Relaxed surfaces of BiGeTaO6 (P312)

Miller indices refer to the conventional cell with roughly a = 5.2 Å, c = 5.0 Å. A slab's termination, or an adsorbate's site, needn't be the most stable one. Unless it was free, the lattice is the bulk crystal's, which may come from another functional.

A (0001) slab (6 Bi, 6 Ge, 36 O and 6 Ta atoms), relaxed in r2SCAN:
54
Lattice="5.1564 0 0 0 8.9312 0 0 0 29.8174" pbc="T T F"
Bi 0.075 0.071 7.86
O 4.621 4.332 8.827
O 1.627 6.345 8.787
O 4.201 7.444 8.845
O 1.525 2.599 8.867
O 1.883 8.914 8.919
O 4.285 1.552 8.973
Ta 0.048 5.859 9.729
Ge 0.061 2.983 9.933
Ge 2.54 7.429 9.977
Ta 2.54 1.579 10.113
O 3.535 6.151 10.862
O 3.631 2.91 10.967
O 0.759 4.434 10.952
O 3.185 8.855 10.994
O 0.917 1.691 11.145
O 1.013 7.202 11.054
Bi 2.563 4.656 12.421
Bi 0.032 8.726 12.422
O 4.28 1.699 13.814
O 1.615 2.895 13.846
O 4.105 7.224 13.834
O 1.917 8.87 13.804
O 4.515 4.426 13.887
O 1.619 6.185 13.88
Ta 2.619 1.492 14.799
Ge 0.026 2.984 14.875
Ge 2.552 7.45 14.942
Ta 5.115 5.958 15.019
O 0.959 1.72 15.937
O 3.22 8.892 15.93
O 3.63 2.758 15.983
O 0.661 4.404 16.013
O 3.454 6.165 16.004
O 0.963 7.361 15.972
Bi 0.015 0.19 17.397
Bi 2.546 4.26 17.396
O 1.661 6.157 18.673
O 1.565 2.736 18.763
O 4.549 4.389 18.823
O 4.103 7.376 18.851
O 1.819 8.9 18.865
O 4.2 1.686 18.955
Ta 0.038 6.044 19.705
Ge 0.038 2.964 19.841
Ge 2.517 7.449 19.884
Ta 2.53 1.394 20.089
O 3.449 6.018 20.844
O 0.696 4.449 20.898
O 0.951 1.88 21.03
O 3.534 2.978 20.972
O 1.053 7.064 20.95
O 3.113 8.798 20.99
Bi 2.503 4.537 21.957

A (0001) slab (3 Bi, 3 Ge, 18 O and 3 Ta atoms), relaxed in r2SCAN with the first 9 atoms held:
27
Lattice="5.1564 0 0 -2.5782 4.4656 0 0 0 28.3945" pbc="T T F"
O -0.914 1.694 12.422
O 1.568 2.827 12.422
O -0.654 4.411 12.422
Ta 2.578 1.489 13.486
Ge 0 2.977 13.486
O 0.914 1.694 14.549
O -1.568 2.827 14.549
O 0.654 4.411 14.549
Bi 0 0 15.972
O -0.879 1.698 7.613
O 1.547 2.856 7.613
O -0.668 4.378 7.613
Ta 2.578 1.489 8.337
Ge 0 2.977 8.577
O 0.921 1.673 9.704
O -1.59 2.832 9.704
O 0.669 4.426 9.704
Bi 0 0 10.71
O -0.871 1.67 17.691
O 1.568 2.876 17.691
O -0.696 4.385 17.691
Ta 2.578 1.489 18.562
Ge 0 2.977 18.762
O 1.044 1.858 19.874
O -1.491 2.632 19.874
O 0.447 4.441 19.874
Bi 0 0 20.675

A (10-11) slab (4 Bi, 4 Ge, 24 O and 4 Ta atoms), relaxed in r2SCAN with the first 15 atoms held:
36
Lattice="5.1564 0 0 2.5782 6.6833 0 0 0 27.1313" pbc="T T F"
O 5.811 5.588 11.015
Ge 5.156 3.839 11.371
O 4.242 2.19 11.615
Bi 0 0 11.925
O 3.588 4.53 12.193
Ta 2.578 2.844 12.479
O 1.924 1.022 12.917
O 6.071 3.773 13.036
O 6.725 6.647 14.095
O 3.232 2.604 14.338
Ge 2.578 0.855 14.694
O 4.242 5.89 14.938
Bi 5.156 3.7 15.247
O 1.01 1.546 15.516
Ta 2.578 6.544 15.801
O 3.976 6.011 7.582
O 5.73 1.881 7.788
O 6.748 5.419 8.181
Ge 5.154 0.306 8.336
Bi 2.331 2.773 8.623
O 3.458 0.929 8.985
Ta 5.083 5.74 9.064
O 4.511 3.98 9.614
O 0.913 0.119 9.905
O 1.595 2.908 10.735
O 3.457 0.808 16.421
O 1.892 4.78 16.377
O 4.171 3.6 17.27
O 3.148 6.444 17.69
Ge 2.375 4.833 18.24
Bi 2.639 0.831 18.499
O 1.632 3.14 18.529
Ta 4.904 3.547 18.936
O 5.981 5.453 18.921
O 4.392 1.854 19.478
O 3.528 4.687 19.632

A (2-1-12) slab (6 Bi, 6 Ge, 36 O and 6 Ta atoms), relaxed in r2SCAN:
54
Lattice="7.1634 0 0 0 8.9312 0 0 0 26.781" pbc="T T F"
O 5.062 1.787 7.064
O 5.466 4.598 7.847
Ta 5.421 2.702 8.473
O 0.172 2.298 8.772
Bi 1.687 4.194 9.17
Ge 5.008 5.549 9.236
O 3.235 5.832 9.192
O 3.389 2.92 9.312
O 2.648 0.165 9.462
O 5.232 7.23 9.711
Bi 0.35 0.519 10.028
O 5.224 1.45 10.036
O 5.671 4.433 10.417
Ta 3.387 7.584 10.453
Ge 3.511 1.565 10.643
O 1.528 7.187 10.927
O 1.64 1.818 11.113
O 1.495 4.481 11.261
O 3.793 0.054 11.707
O 3.593 6.264 11.969
O 3.662 2.732 12.128
Ge 1.778 6.051 12.38
Bi 5.266 4.477 12.558
Ta 1.793 3.061 12.739
O 7.018 6.103 12.735
O 6.988 2.921 13.033
O 6.664 0.223 13.135
O 2.095 4.688 13.646
O 1.771 7.387 13.748
O 1.741 1.637 14.046
Ta 6.966 7.527 14.042
Bi 3.493 0.011 14.223
Ge 6.982 1.585 14.401
O 5.097 7.198 14.653
O 5.166 1.798 14.812
O 4.966 4.52 15.074
O 0.1 0.016 15.52
O 7.12 6.283 15.668
O 0.067 2.721 15.854
Ge 5.248 6.03 16.138
Ta 5.372 3.118 16.328
O 3.088 8.898 16.364
O 3.535 5.916 16.745
Bi 1.245 4.984 16.753
O 3.527 2.765 17.07
O 6.111 4.631 17.319
Ge 3.751 1.083 17.545
O 5.37 7.386 17.469
O 5.525 1.366 17.589
Bi 7.072 8.659 17.611
O 1.424 6.764 18.009
Ta 3.338 7.168 18.308
O 3.293 0.132 18.934
O 3.697 6.253 19.717

A (10-10) slab (3 Bi, 3 Ge, 18 O and 3 Ta atoms), relaxed in r2SCAN with the first 9 atoms held:
27
Lattice="4.9725 0 0 0 5.1564 0 0 0 26.8633" pbc="T T F"
Ge 2.486 2.578 11.916
O 1.423 1.01 12.066
O 3.55 4.147 12.066
O 3.55 1.664 13.199
O 1.423 3.493 13.199
Ta 2.486 0 13.404
O 1.423 0.654 14.948
Bi 0 2.578 14.893
O 3.55 4.502 14.948
O 3.344 1.447 7.461
O 1.629 3.709 7.461
Ge 2.486 0 7.876
O 1.307 0.947 8.847
O 3.666 4.21 8.847
Ta 2.486 2.578 8.887
O 3.537 1.918 10.414
O 1.435 3.238 10.414
Bi 0 0 10.627
Ge 2.486 0 16.386
O 3.47 1.568 16.446
O 1.503 3.589 16.446
O 1.382 0.881 17.702
O 3.59 4.275 17.702
Ta 2.486 2.578 18.06
Bi 0 0 19.111
O 3.697 1.862 19.241
O 1.275 3.294 19.241
